Relaxed structures: I41/amd Mo2N(001) on P42/mnm TiO2(100)

3 cells of Mo2N(001) on 4 of TiO2(100), with [110] along [001]; the film is strained by +1.6% and −1.7% in the plane and +0.6% along its normal. The learned potential PET-MAD placed the film on the substrate, for up to three pairs of terminations. DFT then relaxed up to 6 Å on each side of the interface, with the rest of the substrate held and the rest of the film rigid, and the same atoms of each slab alone.

The interface (36 Mo, 18 N, 64 O and 32 Ti atoms), relaxed in r2SCAN+rVV10:
150
Lattice="-5.9148 0 0 -2.9574 -9.175 0 0 0 43.2" pbc="T T F"
O -5.917 -7.46 6.559
O -2.959 -7.46 6.559
O -5.917 -2.873 6.559
O -2.959 -2.873 6.559
Ti -7.397 -6.964 7.534
Ti -4.44 -6.964 7.534
Ti -4.44 -2.377 7.534
Ti -1.482 -2.377 7.534
O -5.912 -5.762 8.316
O -2.955 -5.762 8.316
O -5.912 -1.175 8.316
O -2.955 -1.175 8.316
O -7.393 -8.17 8.903
O -4.435 -8.17 8.903
O -4.435 -3.583 8.903
O -1.478 -3.583 8.903
Ti -5.925 -4.62 9.776
Ti -2.967 -4.62 9.776
Ti -5.925 -0.033 9.776
Ti -2.967 -0.033 9.776
O -7.394 -5.435 10.671
O -4.437 -5.435 10.671
O -4.437 -0.848 10.671
O -1.479 -0.848 10.671
O -5.914 -7.725 11.185
O -2.957 -7.725 11.185
O -5.914 -3.138 11.185
O -2.957 -3.138 11.185
Ti -7.393 -6.881 12.089
Ti -4.436 -6.881 12.089
Ti -4.436 -2.294 12.089
Ti -1.479 -2.294 12.089
O -5.915 -5.983 12.988
O -2.957 -5.983 12.988
O -5.915 -1.396 12.988
O -2.957 -1.396 12.988
O -7.393 -8.277 13.485
O -4.436 -8.277 13.485
O -4.436 -3.689 13.485
O -1.479 -3.689 13.485
Ti -5.915 -4.588 14.383
Ti -2.957 -4.588 14.383
Ti -2.957 0 14.383
Ti 0 0 14.383
O -7.394 -5.485 15.281
O -4.436 -5.485 15.281
O -4.436 -0.898 15.281
O -1.479 -0.898 15.281
O -5.915 -7.779 15.779
O -2.957 -7.779 15.779
O -5.915 -3.192 15.779
O -2.957 -3.192 15.779
Ti -7.393 -6.881 16.677
Ti -4.436 -6.881 16.677
Ti -4.436 -2.294 16.677
Ti -1.479 -2.294 16.677
O -5.915 -5.983 17.575
O -2.957 -5.983 17.575
O -5.915 -1.396 17.575
O -2.957 -1.396 17.575
O -7.393 -8.277 18.073
O -4.436 -8.277 18.073
O -4.436 -3.689 18.073
O -1.479 -3.689 18.073
Ti -5.915 -4.588 18.971
Ti -2.957 -4.588 18.971
Ti -2.957 0 18.971
Ti 0 0 18.971
O -7.4 -5.48 19.837
O -4.429 -5.48 19.838
O -4.429 -0.913 19.923
O -1.486 -0.912 19.924
O -5.914 -7.757 20.346
O -2.959 -7.8 20.392
O -5.915 -3.236 20.486
O -2.957 -3.226 20.479
Ti -7.394 -6.855 21.188
Ti -4.436 -6.858 21.187
Ti -4.428 -2.3 21.301
Ti -1.486 -2.307 21.314
O -2.96 -5.863 22.103
O -5.913 -5.822 22.052
O -5.913 -1.3 22.215
O -2.96 -1.324 22.314
O -7.331 -8.056 22.681
O -4.497 -8.04 22.706
O -4.442 -3.544 22.934
O -1.476 -3.545 22.932
Ti -2.962 -9.048 23.31
Ti -5.914 -4.704 23.46
Ti -5.92 -9.152 23.554
Ti -2.968 -4.736 23.564
O -7.379 -5.632 24.371
O -4.456 -5.605 24.417
O -4.553 -0.367 24.581
O -1.354 -0.429 24.555
N -2.953 -7.362 26.231
N -5.938 -4.225 26.21
Mo -7.422 -5.757 26.39
Mo -4.452 -8.891 26.472
Mo -4.431 -5.804 26.472
Mo -4.463 -2.752 26.518
N -2.964 -1.272 26.48
Mo -7.404 -8.926 26.556
Mo -1.519 -2.759 26.606
Mo -5.933 -7.317 28.208
Mo -2.967 -4.302 28.211
Mo -3.001 -7.383 28.335
Mo -5.941 -4.334 28.337
Mo -5.914 -1.195 28.256
N -7.431 -5.838 28.513
N -4.481 -2.789 28.524
Mo -2.994 -1.239 28.525
N -4.476 -8.869 28.556
Mo -7.416 -8.866 30.333
Mo -4.475 -5.827 30.349
Mo -1.526 -2.767 30.347
N -5.945 -7.347 30.351
N -2.993 -4.306 30.355
N -5.945 -1.232 30.389
Mo -4.491 -8.904 30.609
Mo -7.456 -5.862 30.585
Mo -4.479 -2.789 30.599
Mo -2.994 -7.359 32.228
Mo -5.952 -4.3 32.228
Mo -2.994 -1.242 32.228
N -7.469 -8.925 32.419
N -4.511 -5.866 32.419
N -1.554 -2.808 32.419
Mo -5.962 -7.402 32.487
Mo -3.004 -4.344 32.487
Mo -5.962 -1.285 32.487
N -3.033 -7.381 34.299
N -5.991 -4.322 34.299
N -3.033 -1.264 34.299
Mo -4.524 -8.884 34.422
Mo -7.481 -5.826 34.422
Mo -4.524 -2.768 34.422
Mo -7.441 -8.918 34.541
Mo -4.484 -5.859 34.541
Mo -1.526 -2.801 34.541
Mo -5.982 -7.351 36.25
Mo -3.025 -4.292 36.25
Mo -5.982 -1.234 36.25
Mo -2.916 -7.453 36.297
Mo -5.873 -4.395 36.297
Mo -2.916 -1.336 36.297
N -4.526 -8.858 36.592
N -7.484 -5.8 36.592
N -4.526 -2.741 36.592

The strained slab of I41/amd Mo2N(001) alone (36 Mo and 18 N atoms), relaxed in r2SCAN+rVV10:
54
Lattice="-5.9148 0 0 -2.9574 -9.175 0 0 0 24" pbc="T T F"
N -3.023 -7.497 6.796
N -5.981 -4.438 6.796
N -3.023 -1.38 6.795
Mo -4.502 -9.026 7.081
Mo -7.46 -5.967 7.081
Mo -4.502 -2.909 7.081
Mo -7.462 -9.027 7.162
Mo -4.505 -5.968 7.162
Mo -1.548 -2.91 7.162
Mo -5.979 -7.493 8.824
Mo -3.022 -4.435 8.824
Mo -5.979 -1.377 8.824
Mo -3.033 -7.503 8.957
Mo -5.99 -4.446 8.957
Mo -3.033 -1.387 8.957
N -4.514 -9.033 9.09
N -7.471 -5.975 9.09
N -4.514 -2.916 9.09
Mo -7.475 -9.024 10.923
Mo -4.518 -5.966 10.922
Mo -1.56 -2.908 10.922
N -5.993 -7.504 10.962
N -3.035 -4.446 10.962
N -5.993 -1.388 10.962
Mo -4.518 -9.045 11.189
Mo -7.476 -5.987 11.189
Mo -4.519 -2.929 11.189
Mo -3.029 -7.497 12.818
Mo -5.987 -4.438 12.818
Mo -3.029 -1.38 12.818
N -7.503 -9.063 13.008
N -4.546 -6.005 13.008
N -1.589 -2.946 13.008
Mo -5.996 -7.54 13.077
Mo -3.039 -4.482 13.077
Mo -5.996 -1.423 13.077
N -3.068 -7.519 14.889
N -6.026 -4.46 14.889
N -3.068 -1.402 14.889
Mo -4.559 -9.023 15.011
Mo -7.516 -5.964 15.011
Mo -4.559 -2.906 15.011
Mo -7.476 -9.056 15.131
Mo -4.518 -5.998 15.131
Mo -1.561 -2.939 15.131
Mo -6.017 -7.489 16.84
Mo -3.06 -4.43 16.84
Mo -6.017 -1.372 16.84
Mo -2.95 -7.591 16.887
Mo -5.908 -4.533 16.887
Mo -2.95 -1.474 16.887
N -4.561 -8.996 17.182
N -7.519 -5.938 17.182
N -4.561 -2.879 17.182
